Relaxed surfaces of Mg6RhSn10BiO30 (Cm)

Miller indices refer to the conventional cell with roughly a = 10.3 Å, b = 11.9 Å, c = 10.2 Å, beta = 90.3°. A slab's termination, or an adsorbate's site, needn't be the most stable one. Unless it was free, the lattice is the bulk crystal's, which may come from another functional.

A (130) slab (3 Bi, 18 Mg, 90 O, 3 Rh and 30 Sn atoms), relaxed in r2SCAN with the first 48 atoms held:
144
Lattice="10.1891 0 0 0.0077 16.5734 0 0 0 24.1897" pbc="T T F"
O 5.767 4.333 10.947
O 5.595 9.981 10.932
O 9.514 4.371 10.968
O 9.541 9.901 10.963
O 5.772 15.403 11.004
O 9.519 15.418 10.963
O 2.529 9.199 11.233
O 2.53 3.599 11.259
O 2.535 14.65 11.264
Mg 7.624 3.204 11.385
Mg 7.708 8.818 11.379
Mg 7.63 14.273 11.436
Sn 0.67 2.727 11.595
Sn 4.386 2.699 11.59
Sn 0.713 8.269 11.591
Rh 4.442 8.365 11.554
Sn 0.675 13.777 11.599
Sn 4.391 13.76 11.622
O 6.215 7.64 11.833
O 9.004 1.915 11.901
O 9.017 7.443 11.908
O 6.25 12.934 11.868
O 9.009 12.97 11.916
O 6.245 1.921 11.961
O 3.888 0.894 12.24
O 3.846 6.614 12.227
O 1.164 0.924 12.29
O 1.187 6.46 12.287
O 1.17 11.974 12.292
O 3.893 11.985 12.35
Sn 5.731 0.105 12.627
Sn 9.508 0.115 12.599
Sn 9.535 5.645 12.6
Bi 5.751 5.74 12.563
Sn 5.736 11.14 12.591
Sn 9.513 11.166 12.605
Mg 2.544 5.147 12.792
Mg 2.548 10.626 12.767
Mg 2.551 16.178 12.84
O 7.653 4.772 12.936
O 7.633 10.294 12.901
O 7.636 15.842 12.964
O 0.644 4.005 13.231
O 4.367 4.037 13.219
O 0.635 9.521 13.238
O 0.638 15.043 13.231
O 4.457 15.011 13.233
O 4.454 9.496 13.257
O 5.713 13.765 7.246
O 5.684 2.833 7.281
O 9.537 2.789 7.295
O 5.728 8.298 7.305
O 9.543 8.297 7.309
O 9.545 13.821 7.32
O 2.538 7.555 7.594
O 2.536 13.077 7.578
O 2.529 2.119 7.666
Mg 7.658 1.879 7.773
Mg 7.634 7.324 7.82
Mg 7.654 12.794 7.819
Rh 4.453 1.33 7.985
Sn 0.68 1.357 7.964
Sn 0.656 6.841 7.977
Sn 4.426 6.845 7.991
Sn 4.397 12.329 7.985
Sn 0.653 12.365 7.982
O 8.991 0.391 8.083
O 6.219 0.553 8.128
O 6.271 5.916 8.096
O 9.001 5.918 8.122
O 9.012 11.405 8.056
O 6.251 11.449 8.198
O 3.894 10.473 8.445
O 3.846 16.118 8.474
O 1.161 4.997 8.55
O 3.915 5.029 8.608
O 1.167 10.536 8.585
O 1.177 16.071 8.553
Sn 5.753 4.126 8.801
Sn 9.525 9.644 8.85
Bi 5.754 15.215 8.81
Sn 9.543 15.202 8.844
Sn 9.513 4.134 8.856
Sn 5.731 9.628 8.859
Mg 2.554 3.672 9.031
Mg 2.547 9.209 9.138
Mg 2.52 14.746 9.113
O 7.644 3.304 9.263
O 7.632 8.842 9.28
O 7.664 14.313 9.255
O 4.409 2.546 9.519
O 0.64 2.556 9.592
O 0.695 8.074 9.576
O 4.404 8.055 9.593
O 0.711 13.616 9.574
O 4.323 13.601 9.573
O 5.688 0.303 14.609
O 9.474 0.277 14.621
O 9.465 5.786 14.624
O 9.518 11.339 14.601
O 5.802 5.798 14.67
O 5.796 11.354 14.729
O 2.514 10.57 14.84
O 2.537 16.116 14.902
O 2.555 5.048 14.953
Mg 7.635 4.665 15.135
Mg 7.63 10.229 15.143
Mg 7.667 15.695 15.063
Sn 0.656 4.232 15.345
Sn 0.671 9.744 15.323
Sn 4.4 9.781 15.342
Sn 0.692 15.266 15.349
Rh 4.492 15.261 15.26
Sn 4.405 4.21 15.393
O 6.238 3.32 15.55
O 6.2 14.45 15.487
O 9.011 8.86 15.581
O 9.029 14.391 15.644
O 9.007 3.36 15.718
O 6.252 8.927 15.789
O 3.87 13.591 15.827
O 1.2 2.428 15.977
O 3.902 7.944 16.014
O 1.164 7.968 16.106
Sn 5.767 1.486 16.209
Sn 9.543 1.503 16.205
Sn 9.52 7.044 16.216
Sn 9.586 12.536 16.231
O 1.19 13.526 16.179
Mg 2.53 0.988 16.31
O 3.942 2.415 16.252
Sn 5.739 7.067 16.26
Mg 2.511 12.063 16.282
Mg 2.534 6.575 16.378
O 7.629 0.783 16.587
O 7.635 6.32 16.616
O 7.836 11.709 16.649
Bi 5.77 12.589 16.644
O 4.441 16.457 16.764
O 0.632 0.073 16.899
O 0.631 5.577 16.884
O 4.466 5.572 16.921
O 0.71 11.082 16.856
O 4.178 11.064 16.893

A (130) slab (3 Bi, 18 Mg, 90 O, 3 Rh and 30 Sn atoms), relaxed in r2SCAN with the first 48 atoms held:
144
Lattice="10.1891 0 0 0.0077 16.5734 0 0 0 24.1897" pbc="T T F"
O 5.767 4.333 10.947
O 5.595 9.981 10.932
O 9.514 4.371 10.968
O 9.541 9.901 10.963
O 5.772 15.403 11.004
O 9.519 15.418 10.963
O 2.529 9.199 11.233
O 2.53 3.599 11.259
O 2.535 14.65 11.264
Mg 7.624 3.204 11.385
Mg 7.708 8.818 11.379
Mg 7.63 14.273 11.436
Sn 0.67 2.727 11.595
Sn 4.386 2.699 11.59
Sn 0.713 8.269 11.591
Rh 4.442 8.365 11.554
Sn 0.675 13.777 11.599
Sn 4.391 13.76 11.622
O 6.215 7.64 11.833
O 9.004 1.915 11.901
O 9.017 7.443 11.908
O 6.25 12.934 11.868
O 9.009 12.97 11.916
O 6.245 1.921 11.961
O 3.888 0.894 12.24
O 3.846 6.614 12.227
O 1.164 0.924 12.29
O 1.187 6.46 12.287
O 1.17 11.974 12.292
O 3.893 11.985 12.35
Sn 5.731 0.105 12.627
Sn 9.508 0.115 12.599
Sn 9.535 5.645 12.6
Bi 5.751 5.74 12.563
Sn 5.736 11.14 12.591
Sn 9.513 11.166 12.605
Mg 2.544 5.147 12.792
Mg 2.548 10.626 12.767
Mg 2.551 16.178 12.84
O 7.653 4.772 12.936
O 7.633 10.294 12.901
O 7.636 15.842 12.964
O 0.644 4.005 13.231
O 4.367 4.037 13.219
O 0.635 9.521 13.238
O 0.638 15.043 13.231
O 4.457 15.011 13.233
O 4.454 9.496 13.257
O 5.717 13.772 7.249
O 5.682 2.823 7.287
O 9.537 2.79 7.297
O 5.727 8.3 7.305
O 9.542 8.3 7.309
O 9.544 13.822 7.321
O 2.537 7.558 7.592
O 2.536 13.078 7.578
O 2.532 2.114 7.664
Mg 7.66 1.877 7.783
Mg 7.634 7.326 7.82
Mg 7.654 12.797 7.818
Rh 4.45 1.329 8
Sn 0.679 1.357 7.964
Sn 0.656 6.843 7.976
Sn 4.426 6.847 7.99
Sn 4.398 12.331 7.983
Sn 0.652 12.365 7.983
O 8.992 0.387 8.07
O 6.272 5.918 8.097
O 9.002 5.919 8.117
O 9.011 11.408 8.061
O 6.224 0.572 8.216
O 6.25 11.449 8.188
O 3.848 16.106 8.45
O 3.894 10.477 8.451
O 1.162 5.001 8.552
O 3.915 5.028 8.597
O 1.167 10.536 8.581
O 1.177 16.074 8.561
Sn 5.754 4.128 8.802
Bi 5.753 15.215 8.819
Sn 9.544 15.203 8.845
Sn 9.514 4.137 8.857
Sn 5.731 9.631 8.86
Sn 9.524 9.646 8.851
Mg 2.554 3.674 9.032
Mg 2.547 9.211 9.138
Mg 2.519 14.746 9.116
O 7.645 3.309 9.262
O 7.631 8.844 9.279
O 7.661 14.316 9.255
O 4.407 2.556 9.52
O 0.643 2.557 9.59
O 0.696 8.076 9.575
O 4.403 8.056 9.593
O 0.711 13.616 9.573
O 4.326 13.602 9.572
O 5.672 0.322 14.608
O 9.479 0.284 14.619
O 9.467 5.79 14.622
O 9.516 11.342 14.6
O 5.802 5.802 14.668
O 5.795 11.36 14.723
O 2.515 10.576 14.841
O 2.538 16.133 14.905
O 2.555 5.054 14.951
Mg 7.634 4.667 15.139
Mg 7.631 10.235 15.146
Mg 7.669 15.708 15.071
Sn 0.657 4.236 15.347
Sn 0.673 9.751 15.326
Sn 4.399 9.788 15.344
Sn 0.695 15.277 15.35
Rh 4.486 15.285 15.267
Sn 4.404 4.213 15.397
O 6.2 14.477 15.495
O 6.237 3.324 15.561
O 9.011 8.866 15.584
O 9.03 14.401 15.644
O 9.009 3.366 15.715
O 6.252 8.933 15.786
O 3.858 13.617 15.857
O 1.199 2.434 15.987
O 3.902 7.951 16.014
O 1.165 7.974 16.106
Sn 5.758 1.488 16.222
Sn 9.543 1.509 16.207
Sn 9.521 7.049 16.214
Sn 9.586 12.545 16.227
O 1.191 13.531 16.166
Mg 2.534 0.995 16.326
O 3.935 2.43 16.258
Sn 5.74 7.073 16.258
Mg 2.517 12.077 16.284
Mg 2.535 6.58 16.378
O 7.63 0.79 16.581
O 7.634 6.326 16.613
O 7.834 11.721 16.646
Bi 5.767 12.608 16.622
O 4.445 16.478 16.797
O 0.631 0.078 16.902
O 0.631 5.583 16.884
O 4.466 5.582 16.92
O 0.71 11.092 16.856
O 4.181 11.073 16.891

A (010) slab (2 Bi, 12 Mg, 60 O, 2 Rh and 20 Sn atoms), relaxed in r2SCAN:
96
Lattice="10.1891 0 0 0.0051 10.3123 0 0 0 24.4946" pbc="T T F"
O 3.934 9.79 6.866
O 9.051 0.454 6.954
O 2.551 2.228 7.219
O 5.734 2.923 7.164
O 4.431 7.203 7.232
O 9.536 2.978 7.29
O 0.647 7.301 7.265
Sn 5.726 8.791 7.338
O 1.207 9.833 7.346
O 6.256 0.412 7.368
Sn 0.684 1.437 7.376
Sn 4.403 1.361 7.367
Mg 7.658 1.832 7.4
O 7.645 8.074 7.354
Mg 2.584 8.363 7.411
Sn 9.548 8.874 7.39
Bi 5.74 3.863 9.115
O 7.663 2.814 9.241
Sn 9.553 3.754 9.197
O 1.196 4.648 9.221
O 3.842 4.828 9.165
O 9.026 5.687 9.22
O 6.214 5.927 9.166
Sn 0.711 6.592 9.206
Rh 4.45 6.706 9.219
O 0.719 1.98 9.329
O 4.279 1.996 9.299
Mg 2.55 3.245 9.321
Mg 7.72 7.155 9.305
O 2.546 7.595 9.294
O 9.482 8.371 9.338
O 5.5 8.469 9.309
O 6.239 0.518 11.182
Mg 7.602 1.944 11.246
O 5.744 3.163 11.202
O 9.515 3.173 11.211
O 0.604 7.153 11.221
Mg 2.54 8.361 11.23
O 8.994 0.554 11.26
Sn 0.671 1.403 11.306
Sn 4.385 1.388 11.289
O 2.522 2.356 11.309
O 4.484 7.125 11.273
O 7.606 7.993 11.26
Sn 5.714 8.899 11.298
Sn 9.49 8.93 11.315
O 1.153 9.781 11.298
O 3.875 9.786 11.362
O 3.873 4.63 13.133
O 4.481 1.969 13.221
O 7.603 2.837 13.234
Sn 5.712 3.743 13.196
Sn 9.487 3.774 13.18
O 1.15 4.624 13.197
O 8.996 5.71 13.235
Sn 4.387 6.545 13.206
Sn 0.674 6.56 13.188
Mg 7.605 7.1 13.248
O 2.524 7.512 13.186
O 0.602 1.997 13.273
Mg 2.538 3.205 13.264
O 6.241 5.674 13.313
O 5.746 8.319 13.293
O 9.517 8.329 13.284
Mg 7.718 1.999 15.19
O 2.543 2.438 15.201
O 9.479 3.215 15.156
O 5.497 3.313 15.186
O 0.721 7.136 15.166
O 4.281 7.152 15.196
Mg 2.552 8.401 15.174
O 9.023 0.531 15.274
O 6.212 0.771 15.329
Sn 0.709 1.436 15.288
Rh 4.447 1.55 15.276
O 7.665 7.97 15.254
Sn 9.556 8.91 15.297
O 1.199 9.804 15.273
O 3.844 9.984 15.33
Bi 5.743 9.019 15.38
O 7.643 2.918 17.14
Mg 2.582 3.207 17.084
Sn 9.545 3.718 17.104
O 1.205 4.677 17.149
O 6.259 5.568 17.126
Sn 4.406 6.517 17.128
Sn 0.686 6.594 17.118
Mg 7.661 6.988 17.094
O 0.644 2.144 17.23
Sn 5.723 3.634 17.157
O 9.538 8.134 17.204
O 4.428 2.046 17.262
O 2.553 7.384 17.275
O 5.737 8.079 17.331
O 9.054 5.61 17.541
O 3.932 4.634 17.629

A (001) slab (2 Bi, 12 Mg, 60 O, 2 Rh and 20 Sn atoms), relaxed in r2SCAN with the first 48 atoms held:
96
Lattice="7.8733 0 0 -1.1198 7.7932 0 0 0 33.4592" pbc="T T F"
O 3.35 0.833 12.325
Mg 1.263 1.458 12.338
O 0.348 3.434 12.325
Mg 6.132 4.107 12.34
O 5.173 5.97 12.321
Mg 3.193 6.653 12.34
O 0.233 0.269 13.639
O 5.276 2.97 13.684
O 2.189 5.645 13.684
Sn 3.988 1.548 14.181
O 2.042 2.356 14.161
Sn 0.965 4.168 14.181
O 6.976 5.002 14.246
Rh 5.758 6.645 14.234
O 3.959 7.616 14.246
O 4.624 5.336 15.386
Bi 0.846 0.976 15.545
Sn 5.79 3.682 15.528
Sn 2.821 6.255 15.528
O 2.848 0.212 15.561
O -0.195 2.849 15.561
O 4.5 2.24 16.04
O 1.577 4.773 16.04
O 6.266 7.231 16.008
Mg 3.638 1.128 17.419
O 1.525 1.759 17.448
Mg 0.599 3.761 17.419
O 6.368 4.372 17.425
O 3.421 6.925 17.425
Mg 5.439 6.276 17.5
O 4.532 2.189 18.799
O 1.522 4.797 18.799
O 6.404 7.389 18.81
O 2.804 0.211 19.308
Sn 0.911 1.052 19.329
O -0.19 2.805 19.308
Sn 5.793 3.651 19.304
O 4.679 5.399 19.332
Sn 2.79 6.253 19.304
O 2.062 2.379 20.627
O 6.947 4.982 20.616
O 3.944 7.585 20.616
Sn 3.959 1.537 20.654
Sn 0.958 4.137 20.654
Sn 5.823 6.72 20.695
O 5.223 2.997 21.149
O 2.224 5.596 21.149
O 0.339 0.391 21.169
O 1.589 1.834 7.354
O 6.473 4.44 7.354
O 3.475 7.039 7.354
Mg 3.474 0.983 7.473
Mg 0.479 3.578 7.473
Mg 5.36 6.185 7.486
O 4.528 2.202 8.548
O 1.535 4.795 8.548
O 6.405 7.391 8.58
Sn 0.917 1.058 9.108
Sn 5.796 3.663 9.102
Sn 2.802 6.258 9.102
O 2.785 0.186 9.228
O -0.212 2.783 9.228
O 4.665 5.383 9.23
Sn 3.966 1.549 10.466
O 2.084 2.405 10.477
Sn 0.969 4.146 10.466
O 6.969 5.008 10.476
Sn 5.837 6.736 10.508
O 3.966 7.61 10.476
O 5.224 3.006 10.943
O 2.232 5.599 10.943
O 0.349 0.403 10.961
O 3.367 0.792 22.535
O 0.305 3.445 22.535
Mg 6.109 4.138 22.475
O 5.221 6.025 22.514
Mg 3.227 6.635 22.475
Mg 1.217 1.405 22.624
O 5.117 2.989 23.747
O 2.231 5.491 23.747
O 0.306 0.353 24.111
Sn 3.936 1.51 24.421
O 2.037 2.351 24.386
Sn 0.935 4.111 24.421
O 6.87 5.099 24.38
O 4.07 7.525 24.38
Rh 5.815 6.71 24.625
Sn 5.701 3.649 25.527
Sn 2.801 6.162 25.527
O 2.938 0.096 25.589
O -0.323 2.922 25.589
O 4.651 5.367 25.681
Bi 0.953 1.1 26.039
O 4.566 2.231 26.242
O 1.559 4.837 26.242
O 6.251 7.213 26.306
